Relaxed structures from a DFT study of these cases:
- tricarbonyl(trimethylenemethane)ruthenium adsorbed on a full inhibitor layer of trimethoxy(propyl)silane (bound by Si(nPr)(OMe)3 + H* → SiC5H13O2* + CH4O; 1.8 per nm²) on TiN(111), with a full layer of O in the places of the next N, and H on one O in three
- the reaction O-H* + Ru(tmm)(CO)3 → O-Ru(CO)3(tmm·H)* (Ru(tmm)(CO)3 = tricarbonyl(trimethylenemethane)ruthenium) at a full inhibitor layer of trimethoxy(propyl)silane (bound by Si(nPr)(OMe)3 + H* → SiC5H13O2* + CH4O; 1.8 per nm²) on TiN(111), with a full layer of O in the places of the next N, and H on one O in three
- the reaction [C5H13O2Si]* + Ru(tmm)(CO)3 → [C5H13O2Si]Ru(tmm)(CO)2* + CO (Ru(tmm)(CO)3 = tricarbonyl(trimethylenemethane)ruthenium) at a full inhibitor layer of trimethoxy(propyl)silane (bound by Si(nPr)(OMe)3 + H* → SiC5H13O2* + CH4O; 1.8 per nm²) on TiN(111), with a full layer of O in the places of the next N, and H on one O in three
- the reaction Ru(tmm)(CO)3 → Ru(tmm)(CO)2* + CO (Ru(tmm)(CO)3 = tricarbonyl(trimethylenemethane)ruthenium) at a full inhibitor layer of trimethoxy(propyl)silane (bound by Si(nPr)(OMe)3 + H* → SiC5H13O2* + CH4O; 1.8 per nm²) on TiN(111), with a full layer of O in the places of the next N, and H on one O in three
- tricarbonyl(trimethylenemethane)ruthenium adsorbed on a full inhibitor layer of trimethoxy(propyl)silane (bound by Si(nPr)(OMe)3 + H* → SiC5H13O2* + CH4O; 1.8 per nm²), less one molecule per cell, on TiN(111), with a full layer of O in the places of the next N, and H on one O in three
- the reaction O-H* + Ru(tmm)(CO)3 → O-Ru(CO)3(tmm·H)* (Ru(tmm)(CO)3 = tricarbonyl(trimethylenemethane)ruthenium) at a full inhibitor layer of trimethoxy(propyl)silane (bound by Si(nPr)(OMe)3 + H* → SiC5H13O2* + CH4O; 1.8 per nm²), less one molecule per cell, on TiN(111), with a full layer of O in the places of the next N, and H on one O in three
- the reaction [C5H13O2Si]* + Ru(tmm)(CO)3 → [C5H13O2Si]Ru(tmm)(CO)2* + CO (Ru(tmm)(CO)3 = tricarbonyl(trimethylenemethane)ruthenium) at a full inhibitor layer of trimethoxy(propyl)silane (bound by Si(nPr)(OMe)3 + H* → SiC5H13O2* + CH4O; 1.8 per nm²), less one molecule per cell, on TiN(111), with a full layer of O in the places of the next N, and H on one O in three
- the reaction Ru(tmm)(CO)3 → Ru(tmm)(CO)2* + CO (Ru(tmm)(CO)3 = tricarbonyl(trimethylenemethane)ruthenium) at a full inhibitor layer of trimethoxy(propyl)silane (bound by Si(nPr)(OMe)3 + H* → SiC5H13O2* + CH4O; 1.8 per nm²), less one molecule per cell, on TiN(111), with a full layer of O in the places of the next N, and H on one O in three

They can include metastable forms and reference structures, such as a clean host or a free molecule. Learned potentials proposed many of the starting structures, and made any amorphous part.

A slab (C15H43N63O48Si3Ti84), relaxed in r2SCAN+rVV10 with the first 84 atoms held:
256
Lattice="13.6884 0 0 -6.8442 11.8545 0 0 0 30" pbc="T T F"
O 4.563 0 6
O 1.629 0.565 6
O 12.385 1.129 6
O 9.452 1.694 6
O 6.518 2.258 6
O 3.585 2.823 6
O 0.652 3.387 6
O -2.281 3.952 6
O 8.474 4.516 6
O 5.541 5.081 6
O 2.607 5.645 6
O -0.326 6.21 6
O -3.259 6.774 6
O 7.496 7.339 6
O 4.563 7.903 6
O 1.63 8.467 6
O -1.304 9.032 6
O -4.237 9.597 6
O 6.518 10.161 6
O 3.585 10.726 6
O 0.652 11.29 6
Ti 9.126 0 6.95
Ti 6.192 0.565 6.95
Ti 3.259 1.129 6.95
Ti 0.326 1.694 6.95
Ti 11.081 2.258 6.95
Ti 8.148 2.823 6.95
Ti 5.215 3.387 6.95
Ti 2.281 3.952 6.95
Ti -0.652 4.516 6.95
Ti 10.103 5.081 6.95
Ti 7.17 5.645 6.95
Ti 4.237 6.21 6.95
Ti 1.304 6.774 6.95
Ti -1.63 7.339 6.95
Ti -4.563 7.903 6.95
Ti 6.192 8.467 6.95
Ti 3.259 9.032 6.95
Ti 0.326 9.597 6.95
Ti -2.607 10.161 6.95
Ti -5.541 10.726 6.95
Ti 5.215 11.29 6.95
N 0 0 8.169
N 10.755 0.565 8.169
N 7.822 1.129 8.169
N 4.889 1.694 8.169
N 1.956 2.258 8.169
N -0.978 2.823 8.169
N 9.777 3.387 8.169
N 6.844 3.952 8.169
N 3.911 4.516 8.169
N 0.978 5.081 8.169
N -1.956 5.645 8.169
N 8.8 6.21 8.169
N 5.866 6.774 8.169
N 2.933 7.339 8.169
N 0 7.903 8.169
N -2.933 8.467 8.169
N 7.822 9.032 8.169
N 4.889 9.597 8.169
N 1.956 10.161 8.169
N -0.978 10.726 8.169
N -3.911 11.29 8.169
Ti 4.563 0 9.389
Ti 1.629 0.565 9.389
Ti 12.385 1.129 9.389
Ti 9.452 1.694 9.389
Ti 6.518 2.258 9.389
Ti 3.585 2.823 9.389
Ti 0.652 3.387 9.389
Ti -2.281 3.952 9.389
Ti 8.474 4.516 9.389
Ti 5.541 5.081 9.389
Ti 2.607 5.645 9.389
Ti -0.326 6.21 9.389
Ti -3.259 6.774 9.389
Ti 7.496 7.339 9.389
Ti 4.563 7.903 9.389
Ti 1.63 8.467 9.389
Ti -1.304 9.032 9.389
Ti -4.237 9.597 9.389
Ti 6.518 10.161 9.389
Ti 3.585 10.726 9.389
Ti 0.652 11.29 9.389
N 6.2 0.566 10.61
N 3.266 1.125 10.616
N 0.321 1.698 10.614
N 11.083 2.255 10.613
N 8.148 2.823 10.617
N 5.216 3.392 10.613
N 2.284 3.946 10.613
N -0.648 4.518 10.608
N 10.109 5.078 10.616
N 7.174 5.649 10.612
N 4.241 6.208 10.615
N 1.309 6.778 10.617
N -1.627 7.338 10.613
N 9.123 7.896 10.611
N 6.194 8.469 10.611
N 3.269 9.03 10.614
N 0.327 9.596 10.607
N -2.605 10.157 10.607
N -5.54 10.728 10.618
N 5.215 11.29 10.613
N 2.283 11.848 10.61
Ti 0.002 0.001 11.834
Ti 10.743 0.573 11.84
Ti 7.843 1.122 11.835
Ti 4.908 1.69 11.83
Ti 1.956 2.239 11.823
Ti -0.988 2.836 11.843
Ti 9.78 3.387 11.833
Ti 6.856 3.956 11.838
Ti 0.993 5.082 11.825
Ti -1.944 5.64 11.848
Ti 5.876 6.785 11.849
Ti 2.941 7.339 11.832
Ti 0.006 7.905 11.833
Ti -2.939 8.469 11.839
Ti 7.835 9.024 11.821
Ti 1.955 10.141 11.836
Ti -0.972 10.732 11.835
Ti -3.904 11.279 11.849
Ti 3.905 4.52 11.86
Ti 8.804 6.2 11.858
Ti 4.905 9.591 11.859
N 4.553 0.001 13.062
N 1.629 0.574 13.066
N 12.399 1.115 13.067
N 9.457 1.698 13.073
N 6.513 2.255 13.061
N 3.59 2.829 13.065
N 0.66 3.384 13.07
N -2.271 3.942 13.065
N 8.478 4.528 13.071
N 5.538 5.066 13.061
N 2.615 5.638 13.066
N -0.33 6.2 13.062
N -3.262 6.768 13.053
N 7.495 7.344 13.08
N 4.551 7.894 13.075
N 1.636 8.462 13.068
N -1.285 9.012 13.057
N -4.234 9.609 13.056
N 6.514 10.153 13.066
N 3.604 10.725 13.056
N 0.658 11.308 13.06
Ti 11.122 2.214 14.24
Ti 8.116 2.852 14.182
Ti 10.167 5.071 14.211
Ti 1.297 6.721 14.178
Ti -4.526 7.943 14.194
Ti 0.345 9.663 14.239
Ti -2.546 10.118 14.226
Ti -5.581 10.755 14.188
Ti 2.327 11.807 14.241
Ti 6.122 0.531 14.264
Ti 3.281 1.203 14.251
Ti 0.331 1.689 14.323
Ti 5.212 3.396 14.335
Ti 2.263 3.956 14.309
Ti -0.647 4.511 14.304
Ti 7.099 5.62 14.256
Ti 4.28 6.18 14.258
Ti -1.71 7.32 14.27
Ti 6.138 8.436 14.262
Ti 3.269 9.085 14.259
Ti 5.21 11.295 14.329
O 10.758 0.559 15.274
O 7.825 1.12 15.349
O 4.907 1.698 15.264
O 1.957 2.248 15.27
O -0.968 2.82 15.257
O 6.857 3.937 15.263
O 3.908 4.501 15.256
O 0.983 5.085 15.272
O -1.942 5.645 15.286
O 8.811 6.213 15.333
O 5.882 6.772 15.291
O -0.014 7.914 15.333
O -2.937 8.478 15.26
O 4.9 9.601 15.256
O 1.951 10.146 15.259
O -0.969 10.717 15.254
O -3.884 11.284 15.335
O -6.835 11.85 15.275
O 9.759 3.374 15.503
O 2.893 7.333 15.505
O 7.852 9.047 15.497
H 8.02 1.281 16.3
H 8.842 6.308 16.304
H 0.237 7.834 16.286
H -3.991 11.051 16.284
Si 9.695 3.422 17.159
Si 2.755 7.319 17.171
Si 8.008 9.059 17.159
H -1.695 4.109 17.253
H -0.487 6.047 17.431
H 1.84 0.597 17.534
H 12.138 1.576 17.466
H 4.648 5.843 17.547
H -2.866 7.045 17.464
H 5.723 9.759 17.459
H 3.268 10.704 17.481
O 8.858 2.053 17.572
H 3.162 4.957 17.58
H 7.023 5.644 17.564
O 1.139 7.31 17.553
O 8.895 7.754 17.574
H 5.899 8.058 17.644
O -4.808 10.393 17.607
O 8.862 4.72 17.693
H 6.941 3.896 17.806
O 3.355 8.675 17.804
C 11.364 3.543 17.945
C 3.624 5.884 17.936
C 6.35 9.01 17.95
H 1.72 9.961 17.928
H 0.436 2.883 18.031
H -6.477 11.601 17.996
C 7.491 4.799 18.075
H 0.97 5.289 18.076
C 0.384 6.208 18.07
C -3.478 7.668 18.119
C 2.798 9.941 18.106
C -5.393 11.607 18.106
H -3.019 8.655 18.199
C 12.08 2.244 18.33
C -0.206 2.542 18.849
H 11.249 4.175 18.835
C 8.597 1.72 18.935
H 7.518 1.677 19.094
H 11.504 1.715 19.098
H 0.06 6.45 19.084
H -3.54 7.202 19.105
H 9.038 0.746 19.155
H 7.442 4.968 19.153
H 2.995 10.156 19.16
H -5.119 11.718 19.156
H 0.257 1.665 19.304
C 3.63 5.94 19.468
C 6.264 9.153 19.474
H 9.024 2.463 19.616
H -0.234 3.327 19.61
H 5.172 4.443 19.741
H 5.204 9.147 19.747
H 3.535 3.803 19.804
H 2.619 6.131 19.846
H 4.233 6.792 19.796
H 6.65 10.13 19.786
H 6.629 7.069 19.934
C 4.159 4.653 20.089
H 8.062 8.078 20.076
C 6.983 8.055 20.246
H 4.181 4.707 21.179
H 6.81 8.15 21.32

A slab (C22H49N63O51RuSi3Ti84), relaxed in r2SCAN+rVV10 with the first 84 atoms held:
273
Lattice="13.6884 0 0 -6.8442 11.8545 0 0 0 30" pbc="T T F"
O 4.563 0 6
O 1.629 0.565 6
O 12.385 1.129 6
O 9.452 1.694 6
O 6.518 2.258 6
O 3.585 2.823 6
O 0.652 3.387 6
O -2.281 3.952 6
O 8.474 4.516 6
O 5.541 5.081 6
O 2.607 5.645 6
O -0.326 6.21 6
O -3.259 6.774 6
O 7.496 7.339 6
O 4.563 7.903 6
O 1.63 8.467 6
O -1.304 9.032 6
O -4.237 9.597 6
O 6.518 10.161 6
O 3.585 10.726 6
O 0.652 11.29 6
Ti 9.126 0 6.95
Ti 6.192 0.565 6.95
Ti 3.259 1.129 6.95
Ti 0.326 1.694 6.95
Ti 11.081 2.258 6.95
Ti 8.148 2.823 6.95
Ti 5.215 3.387 6.95
Ti 2.281 3.952 6.95
Ti -0.652 4.516 6.95
Ti 10.103 5.081 6.95
Ti 7.17 5.645 6.95
Ti 4.237 6.21 6.95
Ti 1.304 6.774 6.95
Ti -1.63 7.339 6.95
Ti -4.563 7.903 6.95
Ti 6.192 8.467 6.95
Ti 3.259 9.032 6.95
Ti 0.326 9.597 6.95
Ti -2.607 10.161 6.95
Ti -5.541 10.726 6.95
Ti 5.215 11.29 6.95
N 0 0 8.169
N 10.755 0.565 8.169
N 7.822 1.129 8.169
N 4.889 1.694 8.169
N 1.956 2.258 8.169
N -0.978 2.823 8.169
N 9.777 3.387 8.169
N 6.844 3.952 8.169
N 3.911 4.516 8.169
N 0.978 5.081 8.169
N -1.956 5.645 8.169
N 8.8 6.21 8.169
N 5.866 6.774 8.169
N 2.933 7.339 8.169
N 0 7.903 8.169
N -2.933 8.467 8.169
N 7.822 9.032 8.169
N 4.889 9.597 8.169
N 1.956 10.161 8.169
N -0.978 10.726 8.169
N -3.911 11.29 8.169
Ti 4.563 0 9.389
Ti 1.629 0.565 9.389
Ti 12.385 1.129 9.389
Ti 9.452 1.694 9.389
Ti 6.518 2.258 9.389
Ti 3.585 2.823 9.389
Ti 0.652 3.387 9.389
Ti -2.281 3.952 9.389
Ti 8.474 4.516 9.389
Ti 5.541 5.081 9.389
Ti 2.607 5.645 9.389
Ti -0.326 6.21 9.389
Ti -3.259 6.774 9.389
Ti 7.496 7.339 9.389
Ti 4.563 7.903 9.389
Ti 1.63 8.467 9.389
Ti -1.304 9.032 9.389
Ti -4.237 9.597 9.389
Ti 6.518 10.161 9.389
Ti 3.585 10.726 9.389
Ti 0.652 11.29 9.389
N 6.2 0.562 10.612
N 3.266 1.12 10.614
N 0.317 1.695 10.61
N 11.081 2.253 10.609
N 8.147 2.819 10.613
N 5.216 3.388 10.609
N 2.284 3.944 10.608
N -0.648 4.52 10.604
N 10.11 5.082 10.613
N 7.175 5.65 10.609
N 4.24 6.209 10.612
N 1.306 6.782 10.617
N -1.628 7.343 10.617
N -4.56 7.901 10.615
N 6.196 8.471 10.611
N 3.266 9.032 10.616
N 0.324 9.598 10.612
N -2.603 10.158 10.613
N -5.537 10.727 10.621
N 5.212 11.288 10.613
N 2.282 11.845 10.61
Ti 10.743 0.574 11.835
Ti 7.84 1.119 11.836
Ti 4.906 1.683 11.829
Ti 1.951 2.235 11.806
Ti -0.992 2.84 11.831
Ti 9.779 3.388 11.824
Ti 6.856 3.954 11.827
Ti 3.907 4.518 11.845
Ti 0.993 5.085 11.817
Ti -1.943 5.643 11.841
Ti 5.876 6.785 11.842
Ti 2.941 7.34 11.831
Ti 0.007 7.912 11.84
Ti 7.837 9.023 11.828
Ti 1.947 10.142 11.847
Ti -0.973 10.732 11.849
Ti -6.842 11.85 11.829
Ti 8.805 6.206 11.853
Ti -2.933 8.482 11.862
Ti 4.902 9.589 11.855
Ti -3.903 11.272 11.861
N 3.592 2.827 13.048
N 1.626 0.568 13.06
N 12.392 1.115 13.058
N 9.457 1.698 13.068
N 6.515 2.259 13.057
N 0.656 3.382 13.052
N -2.269 3.942 13.055
N 8.479 4.531 13.058
N 5.541 5.063 13.052
N 2.617 5.638 13.055
N -0.328 6.204 13.06
N -3.263 6.778 13.06
N 7.501 7.347 13.079
N 4.544 7.892 13.072
N 1.641 8.458 13.079
N -1.286 9.019 13.082
N -4.234 9.612 13.08
N 6.512 10.154 13.068
N 3.601 10.719 13.063
N 0.66 11.307 13.071
N -2.29 11.849 13.073
Ti 3.278 1.198 14.234
Ti 11.121 2.224 14.239
Ti 8.127 2.864 14.176
Ti 10.17 5.075 14.194
Ti 7.106 5.628 14.242
Ti 4.278 6.176 14.25
Ti 1.305 6.716 14.183
Ti -4.529 7.953 14.227
Ti 0.343 9.654 14.249
Ti -5.589 10.749 14.207
Ti 2.335 11.811 14.247
Ti 6.136 0.54 14.252
Ti 0.324 1.691 14.297
Ti 5.224 3.396 14.332
Ti 2.266 3.949 14.279
Ti -0.647 4.507 14.296
Ti -1.706 7.315 14.281
Ti 6.139 8.427 14.251
Ti 3.269 9.076 14.285
Ti -2.551 10.125 14.269
Ti 5.202 11.289 14.339
O 4.89 1.706 15.236
O 1.947 2.253 15.24
O -0.967 2.822 15.25
O 3.907 4.488 15.232
O 0.988 5.064 15.242
O 1.958 10.147 15.241
O 13.681 0.008 15.253
O 10.763 0.57 15.259
O 7.846 1.16 15.34
O 6.857 3.942 15.253
O -1.94 5.635 15.277
O 8.818 6.216 15.307
O 5.877 6.76 15.275
O 0.007 7.892 15.348
O -2.918 8.471 15.272
O 4.905 9.596 15.257
O -0.948 10.739 15.366
O -3.917 11.31 15.37
O 9.754 3.391 15.5
O 2.93 7.278 15.534
O 7.775 9.012 15.501
H 7.929 1.303 16.304
H 8.914 6.137 16.281
H 0.218 7.754 16.299
H -4.029 11.353 16.335
Si 9.667 3.527 17.153
Si 2.761 7.069 17.186
Si 7.763 9.025 17.178
H -1.657 4.037 17.341
H 0.57 0.567 17.508
H 3.337 4.715 17.497
H -0.53 5.743 17.466
H 7.098 5.906 17.533
O 1.157 6.893 17.509
O 8.949 7.96 17.517
H -1.466 8.339 17.516
H 5.401 9.266 17.536
H 12.338 1.706 17.605
O 8.908 4.929 17.558
H 4.754 5.703 17.56
H -3.195 9.929 17.569
O -5.481 10.534 17.627
Ru -0.612 11.053 17.632
C 1.272 11.19 17.618
C 2.719 1.719 17.711
O 8.715 2.302 17.699
H 6.967 4.152 17.714
C 5.874 1.027 17.754
H 0.95 4.837 17.809
H 5.843 7.619 17.751
O 2.398 11.361 17.795
C 3.716 5.653 17.906
O 3.146 8.493 17.873
C 11.307 3.549 17.994
C 7.547 5.028 17.998
C 0.423 5.773 17.993
C 6.161 8.633 18.003
O 5.599 2.109 18.055
O 2.353 2.648 18.239
H 6.316 11.234 18.198
C -6.327 11.547 18.153
C -0.912 8.895 18.266
C -2.67 10.524 18.302
C 11.857 2.192 18.456
H -3.065 7.395 18.535
C -4.101 7.654 18.746
H -0.069 8.397 18.715
H 11.05 1.52 18.762
H -3.224 11.324 18.774
H 11.18 4.215 18.858
C -1.614 9.886 19.003
C 8.524 2.22 19.12
H 7.538 5.156 19.083
H 0.239 5.896 19.064
C 2.656 8.882 19.149
H 1.605 9.157 19.085
H 9.108 6.795 19.214
H -5.977 11.802 19.156
H 0.004 2.974 19.316
H 8.57 1.175 19.417
H 7.55 2.63 19.385
C 3.66 5.631 19.442
H -4.114 8.507 19.429
C 6.122 8.841 19.535
H 3.211 9.761 19.471
C -0.855 2.369 19.613
H 9.302 2.772 19.656
H 5.491 4.508 19.743
H 4.048 3.518 19.774
H 2.618 5.571 19.778
H 4.049 6.574 19.833
H 5.091 9.07 19.804
H 6.699 9.724 19.825
C -0.782 10.782 19.766
H 2.77 8.092 19.894
H -0.483 1.415 19.988
C 4.448 4.486 20.067
H 6.117 6.733 20.063
H 0.102 10.383 20.251
H -1.257 11.607 20.286
H -1.343 2.879 20.449
H 7.655 7.527 20.372
C 6.576 7.665 20.392
H 4.432 4.551 21.157
H 6.29 7.824 21.434

A slab (C21H49N63O50RuSi3Ti84), relaxed in r2SCAN+rVV10 with the first 84 atoms held:
271
Lattice="13.6884 0 0 -6.8442 11.8545 0 0 0 30" pbc="T T F"
O 4.563 0 6
O 1.629 0.565 6
O 12.385 1.129 6
O 9.452 1.694 6
O 6.518 2.258 6
O 3.585 2.823 6
O 0.652 3.387 6
O -2.281 3.952 6
O 8.474 4.516 6
O 5.541 5.081 6
O 2.607 5.645 6
O -0.326 6.21 6
O -3.259 6.774 6
O 7.496 7.339 6
O 4.563 7.903 6
O 1.63 8.467 6
O -1.304 9.032 6
O -4.237 9.597 6
O 6.518 10.161 6
O 3.585 10.726 6
O 0.652 11.29 6
Ti 9.126 0 6.95
Ti 6.192 0.565 6.95
Ti 3.259 1.129 6.95
Ti 0.326 1.694 6.95
Ti 11.081 2.258 6.95
Ti 8.148 2.823 6.95
Ti 5.215 3.387 6.95
Ti 2.281 3.952 6.95
Ti -0.652 4.516 6.95
Ti 10.103 5.081 6.95
Ti 7.17 5.645 6.95
Ti 4.237 6.21 6.95
Ti 1.304 6.774 6.95
Ti -1.63 7.339 6.95
Ti -4.563 7.903 6.95
Ti 6.192 8.467 6.95
Ti 3.259 9.032 6.95
Ti 0.326 9.597 6.95
Ti -2.607 10.161 6.95
Ti -5.541 10.726 6.95
Ti 5.215 11.29 6.95
N 0 0 8.169
N 10.755 0.565 8.169
N 7.822 1.129 8.169
N 4.889 1.694 8.169
N 1.956 2.258 8.169
N -0.978 2.823 8.169
N 9.777 3.387 8.169
N 6.844 3.952 8.169
N 3.911 4.516 8.169
N 0.978 5.081 8.169
N -1.956 5.645 8.169
N 8.8 6.21 8.169
N 5.866 6.774 8.169
N 2.933 7.339 8.169
N 0 7.903 8.169
N -2.933 8.467 8.169
N 7.822 9.032 8.169
N 4.889 9.597 8.169
N 1.956 10.161 8.169
N -0.978 10.726 8.169
N -3.911 11.29 8.169
Ti 4.563 0 9.389
Ti 1.629 0.565 9.389
Ti 12.385 1.129 9.389
Ti 9.452 1.694 9.389
Ti 6.518 2.258 9.389
Ti 3.585 2.823 9.389
Ti 0.652 3.387 9.389
Ti -2.281 3.952 9.389
Ti 8.474 4.516 9.389
Ti 5.541 5.081 9.389
Ti 2.607 5.645 9.389
Ti -0.326 6.21 9.389
Ti -3.259 6.774 9.389
Ti 7.496 7.339 9.389
Ti 4.563 7.903 9.389
Ti 1.63 8.467 9.389
Ti -1.304 9.032 9.389
Ti -4.237 9.597 9.389
Ti 6.518 10.161 9.389
Ti 3.585 10.726 9.389
Ti 0.652 11.29 9.389
N 6.2 0.562 10.613
N 3.267 1.121 10.614
N 0.317 1.697 10.61
N 11.081 2.254 10.611
N 8.148 2.82 10.614
N 5.217 3.388 10.61
N 2.284 3.944 10.609
N -0.649 4.52 10.605
N 10.109 5.082 10.614
N 7.175 5.65 10.609
N 4.24 6.209 10.611
N 1.306 6.781 10.617
N -1.628 7.342 10.616
N -4.56 7.9 10.615
N 6.195 8.47 10.61
N 3.265 9.032 10.616
N 0.325 9.597 10.611
N -2.602 10.158 10.612
N -5.537 10.728 10.619
N 5.211 11.288 10.612
N 2.283 11.845 10.611
Ti 10.742 0.575 11.836
Ti 7.842 1.12 11.837
Ti 4.907 1.682 11.83
Ti 1.951 2.233 11.81
Ti -0.991 2.839 11.835
Ti 9.779 3.389 11.827
Ti 6.858 3.955 11.829
Ti 3.907 4.518 11.845
Ti 0.992 5.083 11.816
Ti -1.945 5.644 11.844
Ti 5.876 6.785 11.842
Ti 2.941 7.338 11.829
Ti 0.005 7.911 11.841
Ti 7.833 9.023 11.822
Ti 1.947 10.143 11.847
Ti -0.971 10.729 11.848
Ti -6.844 11.852 11.824
Ti 8.805 6.206 11.855
Ti -2.932 8.48 11.857
Ti 4.902 9.59 11.855
Ti -3.9 11.273 11.856
N 1.627 0.575 13.057
N 12.393 1.117 13.062
N 9.458 1.699 13.072
N 6.518 2.259 13.058
N 3.592 2.824 13.051
N 0.656 3.381 13.057
N -2.271 3.943 13.059
N 8.479 4.532 13.062
N 5.542 5.063 13.051
N 2.615 5.635 13.054
N -0.33 6.202 13.06
N -3.264 6.779 13.061
N 7.5 7.349 13.079
N 4.543 7.891 13.072
N 1.643 8.457 13.078
N -1.285 9.018 13.08
N -4.231 9.611 13.072
N 6.509 10.154 13.062
N 3.6 10.717 13.063
N 0.662 11.306 13.07
N -2.29 11.85 13.073
Ti 3.278 1.2 14.249
Ti 11.119 2.225 14.245
Ti 8.129 2.866 14.181
Ti 10.167 5.077 14.202
Ti 7.105 5.63 14.245
Ti 4.28 6.175 14.248
Ti 1.302 6.712 14.179
Ti -4.526 7.954 14.222
Ti 6.135 8.427 14.25
Ti 0.344 9.652 14.248
Ti -5.587 10.759 14.18
Ti 2.336 11.809 14.249
Ti 6.14 0.534 14.25
Ti 0.323 1.691 14.31
Ti 5.225 3.395 14.329
Ti 2.266 3.942 14.279
Ti -0.647 4.509 14.295
Ti -1.709 7.321 14.283
Ti 3.27 9.075 14.287
Ti -2.545 10.127 14.265
Ti 5.204 11.291 14.334
O 4.894 1.702 15.23
O 3.913 4.489 15.222
O 0.988 5.064 15.246
O 1.96 10.144 15.246
O 13.685 0.003 15.256
O 10.764 0.568 15.262
O 7.848 1.158 15.34
O 1.953 2.246 15.257
O -0.968 2.823 15.255
O 6.856 3.943 15.254
O -1.941 5.639 15.276
O 8.815 6.226 15.32
O 5.875 6.766 15.28
O 0.003 7.898 15.343
O -2.927 8.475 15.279
O 4.906 9.594 15.254
O -3.905 11.303 15.348
O -0.939 10.732 15.37
O 9.743 3.405 15.516
O 2.915 7.245 15.53
O 7.779 9.047 15.48
H 7.928 1.281 16.307
H 8.885 6.164 16.296
H 0.231 7.778 16.296
H -4.142 11.186 16.296
Si 7.768 9.172 17.141
Si 9.649 3.548 17.17
Si 2.721 6.996 17.173
H -1.683 4.072 17.262
H -0.624 5.873 17.337
H 3.051 4.597 17.383
H 1.236 0.81 17.474
O 1.106 6.957 17.505
O -5.264 10.641 17.477
H 12.074 1.632 17.611
O 8.856 4.928 17.6
H 4.557 5.416 17.611
H 7.047 5.913 17.585
O 8.81 7.994 17.574
H 5.461 9.782 17.619
C 5.874 1.031 17.71
O 8.738 2.29 17.709
H 6.91 4.15 17.675
H -1.37 8.315 17.711
H -3.109 9.901 17.667
Ru -0.562 11.061 17.655
C 1.327 11.174 17.651
H 0.786 4.916 17.8
C 3.496 5.466 17.879
C 0.286 5.874 17.935
H 5.699 8.093 17.856
O 3.244 8.372 17.858
O 2.453 11.297 17.864
O 5.552 2.106 17.985
C 11.312 3.618 17.972
C 7.484 5.01 18.015
C 6.169 9.063 18.036
H 6.732 11.698 18.086
C -5.87 11.786 18.066
C -0.818 8.934 18.411
C -2.596 10.54 18.369
C 11.895 2.289 18.467
H 0.299 2.854 18.582
H -3.243 7.416 18.652
H -2.46 4.321 18.811
C -4.269 7.74 18.831
H -3.157 11.359 18.8
H 0.05 8.49 18.872
H 0.027 6.018 18.988
H 1.354 0.048 19.084
H 11.174 1.768 19.103
C 8.533 2.208 19.126
H 7.446 5.077 19.106
C -1.526 9.956 19.098
C -0.502 2.516 19.245
C 2.912 8.761 19.181
H 1.892 9.144 19.222
H 8.888 6.94 19.349
H 7.496 2.445 19.359
H 3.095 3.171 19.392
C 3.316 5.328 19.401
H 8.759 1.195 19.455
H -4.244 8.634 19.457
H 3.587 9.563 19.476
C 6.388 9.29 19.557
H -0.164 1.608 19.748
H 9.184 2.906 19.662
H 4.732 3.718 19.71
H 2.283 5.551 19.688
H 7.379 9.711 19.763
C -0.694 10.901 19.798
C 3.682 3.938 19.905
H 3.938 6.064 19.916
H 3.004 7.935 19.89
H 5.685 10.047 19.912
H -0.642 3.282 20.013
H 6.899 7.238 20.039
H 5.206 7.636 20.286
H 0.203 10.536 20.287
H -1.17 11.747 20.282
C 6.221 8.022 20.381
H 3.503 3.846 20.979
H 6.419 8.2 21.44
